Relaxed structures from a DFT study of H2 adsorbed on amorphous SiO2 with 4.1 Si-CH3 per nm²

They can include metastable forms and reference structures, such as a clean host or a free molecule. Learned potentials proposed many of the starting structures, and made any amorphous part.

A slab (C6H26O54Si29), relaxed in r2SCAN+rVV10 with the first 34 atoms held:
115
Lattice="12.0481 0 0 -0.1842 12.0409 0 0 0 28" pbc="T T F"
H 6.495 8.504 5
H 1.397 2.37 5.221
H 5.891 4.253 5.189
H 11.44 11.547 5.236
O 0.269 11.591 5.618
O 0.771 2.226 5.933
O 8.161 3.645 6.092
H 10.633 4.226 6.212
Si 6.606 3.958 6.436
Si 6.571 8.685 6.449
Si 0.771 0.764 6.654
O 7.192 10.182 6.744
H 2.94 4.14 6.884
Si 9.444 3.98 7.027
O 5.941 2.668 7.147
O 7.549 7.546 7.092
O 5.076 8.57 7.086
O 2.237 0.405 7.21
O 6.488 5.182 7.481
O 9.145 0.083 7.704
O 11.695 0.874 7.784
O 9.067 5.368 7.81
O 3.884 10.753 7.875
O 9.703 2.679 7.951
Si 7.654 6.183 7.968
Si 7.948 10.878 8
Si 3.326 0.06 8.346
Si 10.2 1.178 8.301
Si 4.285 9.267 8.312
O 8.806 9.659 8.647
O 2.967 8.441 8.835
O 6.863 11.426 9.101
O 5.329 9.28 9.562
O 2.308 11.819 9.685
Si 2.998 4.307 8.335
O 2.992 5.901 8.478
O 4.469 1.165 8.658
Si 5.356 2.518 8.666
O 4.367 3.745 8.985
O 1.779 3.635 9.172
O 7.33 6.454 9.527
Si 2.85 7.031 9.594
O 6.513 2.621 9.814
O 10.332 1.084 9.901
Si 9.224 9.485 10.203
O 1.42 6.817 10.334
O 10.703 10.049 10.438
O 11.708 3.27 10.577
O 4.147 7.029 10.583
Si 1.278 3.342 10.686
O 9.044 7.974 10.715
Si 7.105 11.453 10.711
O 9.017 3.142 10.816
Si 10.44 2.333 10.931
Si 4.982 8.398 10.916
Si 7.574 2.405 11.023
Si 7.706 7.087 10.963
Si 2.027 0.322 11.13
O 7.923 0.838 11.066
O 8.204 10.354 11.093
O 1.974 1.958 11.213
O 0.337 11.864 11.353
O 6.425 7.959 11.513
O 1.641 4.599 11.684
Si 11.458 10.615 11.747
O 5.883 11.217 11.742
Si 1.162 6.163 11.802
O 3.97 9.25 11.848
O 8.066 5.989 12.07
O 0.34 9.368 12.189
O 2.793 11.665 12.247
O 10.734 1.775 12.405
O 11.71 6.218 12.432
O 7.059 2.724 12.535
H 4.684 3.704 12.797
H 3.992 3.974 12.838
O 1.947 7.204 12.796
Si 3.383 10.309 12.931
O 10.415 11.198 12.863
H 10.399 4.32 13.173
H 8.923 3.448 13.294
Si 1.162 8.556 13.322
Si 5.996 11.187 13.403
Si 10.321 0.656 13.503
Si 8.567 5.843 13.625
H 7.109 9.071 13.703
H 8.317 10.343 13.709
C 9.479 4.244 13.754
O 6.211 0.67 13.922
O 8.761 0.97 13.851
Si 7.35 1.807 13.892
O 2.269 9.584 13.865
O 4.567 10.659 13.945
Si 11.32 6.658 13.996
O 9.726 6.959 14.003
C 7.316 10.086 14.043
O 0.055 8.051 14.382
H 6.301 5.415 14.457
H 6.72 7.12 14.583
C 7.103 6.107 14.718
H 0.36 0.702 14.776
H 9.741 3.967 14.774
H -0.045 4.4 14.823
C 11.349 0.827 15.016
H 7.29 10.093 15.136
C -0.083 5.416 15.211
H 11.217 1.807 15.477
C 7.119 2.746 15.455
H 6.1 3.138 15.483
H 0.932 5.714 15.482
H 7.806 3.563 15.639
H 11.085 0.066 15.752
H 7.343 5.98 15.775
H 11.374 5.411 16.13
H 7.211 2.028 16.274

A slab (C6H26O54Si29), relaxed in r2SCAN+rVV10 with the first 34 atoms held:
115
Lattice="12.0481 0 0 -0.1842 12.0409 0 0 0 28" pbc="T T F"
H 6.495 8.504 5
H 1.397 2.37 5.221
H 5.891 4.253 5.189
H 11.44 11.547 5.236
O 0.269 11.591 5.618
O 0.771 2.226 5.933
O 8.161 3.645 6.092
H 10.633 4.226 6.212
Si 6.606 3.958 6.436
Si 6.571 8.685 6.449
Si 0.771 0.764 6.654
O 7.192 10.182 6.744
H 2.94 4.14 6.884
Si 9.444 3.98 7.027
O 5.941 2.668 7.147
O 7.549 7.546 7.092
O 5.076 8.57 7.086
O 2.237 0.405 7.21
O 6.488 5.182 7.481
O 9.145 0.083 7.704
O 11.695 0.874 7.784
O 9.067 5.368 7.81
O 3.884 10.753 7.875
O 9.703 2.679 7.951
Si 7.654 6.183 7.968
Si 7.948 10.878 8
Si 3.326 0.06 8.346
Si 10.2 1.178 8.301
Si 4.285 9.267 8.312
O 8.806 9.659 8.647
O 2.967 8.441 8.835
O 6.863 11.426 9.101
O 5.329 9.28 9.562
O 2.308 11.819 9.685
Si 2.997 4.305 8.335
O 2.987 5.899 8.48
O 4.469 1.165 8.658
Si 5.356 2.518 8.666
O 4.368 3.746 8.984
O 1.78 3.627 9.171
O 7.33 6.453 9.528
Si 2.849 7.031 9.594
O 6.513 2.621 9.815
O 10.333 1.083 9.901
Si 9.223 9.483 10.204
O 1.42 6.819 10.337
O 10.702 10.046 10.439
O 11.708 3.268 10.578
O 4.147 7.03 10.58
Si 1.278 3.339 10.687
O 9.043 7.972 10.716
Si 7.104 11.452 10.711
O 9.017 3.14 10.816
Si 10.44 2.332 10.931
Si 4.981 8.398 10.916
Si 7.574 2.403 11.024
Si 7.703 7.087 10.964
Si 2.026 0.321 11.131
O 7.925 0.836 11.065
O 8.203 10.352 11.093
O 1.976 1.956 11.217
O 0.337 11.863 11.352
O 6.423 7.959 11.513
O 1.643 4.598 11.682
Si 11.459 10.613 11.747
O 5.883 11.218 11.742
Si 1.163 6.161 11.804
O 3.968 9.249 11.848
O 8.058 5.989 12.074
O 0.343 9.368 12.188
O 2.792 11.663 12.248
H 4.939 4.498 12.328
O 10.733 1.774 12.406
O 11.712 6.214 12.435
O 7.061 2.72 12.536
H 4.239 4.434 12.571
O 1.948 7.202 12.799
Si 3.383 10.307 12.932
O 10.417 11.196 12.863
H 10.395 4.321 13.174
H 8.918 3.45 13.298
Si 1.164 8.555 13.323
Si 5.997 11.186 13.404
Si 10.323 0.655 13.504
Si 8.565 5.846 13.628
H 7.113 9.069 13.694
H 8.318 10.344 13.709
C 9.476 4.246 13.756
O 6.214 0.667 13.927
O 8.763 0.968 13.855
Si 7.351 1.805 13.893
O 2.27 9.582 13.867
O 4.567 10.657 13.945
Si 11.319 6.659 13.996
O 9.726 6.962 13.998
C 7.317 10.083 14.04
O 0.055 8.052 14.382
H 6.297 5.438 14.475
H 6.741 7.136 14.612
C 7.112 6.116 14.733
H 0.365 0.713 14.773
H 9.737 3.97 14.776
H -0.059 4.401 14.84
C 11.354 0.826 15.015
H 7.288 10.085 15.132
C 11.958 5.42 15.22
H 11.213 1.802 15.483
C 7.119 2.746 15.455
H 6.104 3.148 15.478
H 0.927 5.713 15.488
H 7.814 3.556 15.642
H 11.098 0.058 15.747
H 7.362 5.977 15.786
H 11.367 5.427 16.138
H 7.199 2.026 16.274

A slab (C6H26O54Si29), relaxed in r2SCAN+rVV10 with the first 34 atoms held:
115
Lattice="12.0481 0 0 -0.1842 12.0409 0 0 0 28" pbc="T T F"
H 6.495 8.504 5
H 1.397 2.37 5.221
H 5.891 4.253 5.189
H 11.44 11.547 5.236
O 0.269 11.591 5.618
O 0.771 2.226 5.933
O 8.161 3.645 6.092
H 10.633 4.226 6.212
Si 6.606 3.958 6.436
Si 6.571 8.685 6.449
Si 0.771 0.764 6.654
O 7.192 10.182 6.744
H 2.94 4.14 6.884
Si 9.444 3.98 7.027
O 5.941 2.668 7.147
O 7.549 7.546 7.092
O 5.076 8.57 7.086
O 2.237 0.405 7.21
O 6.488 5.182 7.481
O 9.145 0.083 7.704
O 11.695 0.874 7.784
O 9.067 5.368 7.81
O 3.884 10.753 7.875
O 9.703 2.679 7.951
Si 7.654 6.183 7.968
Si 7.948 10.878 8
Si 3.326 0.06 8.346
Si 10.2 1.178 8.301
Si 4.285 9.267 8.312
O 8.806 9.659 8.647
O 2.967 8.441 8.835
O 6.863 11.426 9.101
O 5.329 9.28 9.562
O 2.308 11.819 9.685
Si 2.997 4.305 8.335
O 2.986 5.899 8.48
O 4.468 1.165 8.659
Si 5.356 2.518 8.666
O 4.367 3.746 8.983
O 1.78 3.628 9.172
O 7.33 6.453 9.527
Si 2.845 7.031 9.593
O 6.512 2.62 9.816
O 10.333 1.084 9.901
Si 9.223 9.483 10.204
O 1.418 6.819 10.338
O 10.702 10.045 10.439
O 11.709 3.269 10.581
O 4.143 7.031 10.581
Si 1.28 3.339 10.688
O 9.042 7.972 10.715
Si 7.105 11.453 10.711
O 9.017 3.14 10.82
Si 10.44 2.332 10.932
Si 4.981 8.398 10.916
Si 7.573 2.404 11.026
Si 7.704 7.085 10.964
Si 2.027 0.32 11.131
O 7.925 0.836 11.065
O 8.203 10.353 11.093
O 1.976 1.955 11.216
O 0.338 11.859 11.353
O 6.422 7.955 11.513
O 1.648 4.598 11.681
Si 11.46 10.61 11.747
O 5.884 11.218 11.744
Si 1.165 6.159 11.805
O 3.969 9.249 11.847
H 4.711 4.934 11.994
O 8.066 5.989 12.073
O 0.341 9.364 12.189
O 2.794 11.664 12.248
H 5.044 4.34 12.296
O 10.735 1.772 12.406
O 11.715 6.211 12.438
O 7.059 2.714 12.54
O 1.951 7.202 12.798
Si 3.384 10.307 12.932
O 10.418 11.194 12.864
H 10.396 4.317 13.173
H 8.918 3.448 13.295
Si 1.165 8.553 13.323
Si 5.999 11.182 13.405
Si 10.326 0.652 13.504
Si 8.568 5.843 13.627
H 7.115 9.065 13.693
H 8.319 10.341 13.71
C 9.477 4.243 13.755
O 6.216 0.662 13.932
O 8.766 0.964 13.856
Si 7.354 1.8 13.897
O 2.269 9.582 13.866
O 4.568 10.655 13.945
Si 11.321 6.655 14
O 9.728 6.959 14.002
C 7.318 10.079 14.04
O 0.058 8.048 14.384
H 6.301 5.426 14.467
H 6.733 7.127 14.602
C 7.11 6.11 14.728
H 0.368 0.71 14.774
H 9.739 3.964 14.774
H -0.051 4.398 14.835
C 11.356 0.823 15.015
H 7.289 10.079 15.133
C 11.958 5.415 15.222
H 11.215 1.799 15.484
C 7.122 2.743 15.458
H 6.106 3.143 15.481
H 0.923 5.711 15.499
H 7.815 3.556 15.643
H 11.1 0.055 15.747
H 7.356 5.975 15.783
H 11.36 5.411 16.136
H 7.205 2.025 16.278
